Relaxed crystal structures

UTiO5 (P2221), relaxed in r2SCAN+rVV10:
{"group": "P222_1", "cell": {"a": 4.061, "b": 6.311, "c": 7.224}, "sites": [["U", "2c", 0, 0.4449, 0.25], ["Ti", "2a", 0.0877, 0, 0], ["O", "2a", 0.5, 0, 0], ["O", "2c", 0, 0.1085, 0.25], ["O", "2d", 0.5, 0.4472, 0.25], ["O", "4e", 1.0104, 0.3108, 0.9484]]}

UMoO6 (P21/m), relaxed in r2SCAN+rVV10:
{"group": "P2_1/m", "cell": {"a": 4.046, "b": 3.639, "c": 13.947, "beta": 95.69}, "sites": [["U", "2e", 0.094, 0.25, 0.1196], ["Mo", "2e", 0.2555, 0.75, 0.3576], ["O", "2e", 0.5942, 0.25, 0.1409], ["O", "2e", 0.1804, 0.75, 0.0319], ["O", "2e", 1.0731, 0.75, 0.1965], ["O", "2e", 0.1666, 0.25, 0.3161], ["O", "2e", 0.6769, 0.75, 0.3442], ["O", "2e", 0.2396, 0.75, 0.4769]]}

U2V2O11 (C2/m), relaxed in r2SCAN+rVV10:
{"group": "C2/m", "cell": {"a": 25.501, "b": 3.621, "c": 4.099, "beta": 91.72}, "sites": [["U", "4i", 0.6842, 0, 0.0352], ["V", "4i", 0.0672, 0, 0.1119], ["O", "2a", 0, 0, 0], ["O", "4i", 0.0676, 0, 0.4988], ["O", "4i", 0.5845, 0, 1.0442], ["O", "4i", 0.1418, 0, 0.9668], ["O", "4i", 0.6766, 0, 0.5274], ["O", "4i", 0.2307, 0, 0.1517]]}

HgU2O7 (R-3m), relaxed in r2SCAN+rVV10:
{"group": "R-3m", "cell": {"a": 3.787, "c": 30.988}, "sites": [["Hg", "3b", 0, 0, 0.5], ["U", "6c", 0, 0, 0.0662], ["O", "3a", 0, 0, 0], ["O", "6c", 0, 0, 0.1322], ["O", "6c", 0, 0, 0.4156], ["O", "6c", 0, 0, 0.2821]]}

U2Nb2O11 (C2/m), relaxed in r2SCAN:
{"group": "C2/m", "cell": {"a": 26.61, "b": 3.758, "c": 4.063, "beta": 90.41}, "sites": [["U", "4i", 0.6883, 0, 0.0182], ["Nb", "4i", 0.0707, 0, 0.0749], ["O", "2a", 0, 0, 0], ["O", "4i", 0.0711, 0, 0.512], ["O", "4i", 0.5928, 0, 0.0333], ["O", "4i", 0.1497, 0, 0.9544], ["O", "4i", 0.6799, 0, 0.5103], ["O", "4i", 0.2334, 0, 0.1508]]}

HgU2O7 (C2/m), relaxed in r2SCAN+rVV10:
{"group": "C2/m", "cell": {"a": 6.512, "b": 3.811, "c": 11.144, "beta": 107.29}, "sites": [["Hg", "2a", 0, 0, 0], ["U", "4i", 0.4046, 0, 0.307], ["O", "2d", 0.5, 0, 0.5], ["O", "4i", 0.3112, 0, 0.1139], ["O", "4i", 0.049, 0, 0.2613], ["O", "4i", 0.7589, 0, 0.3511]]}
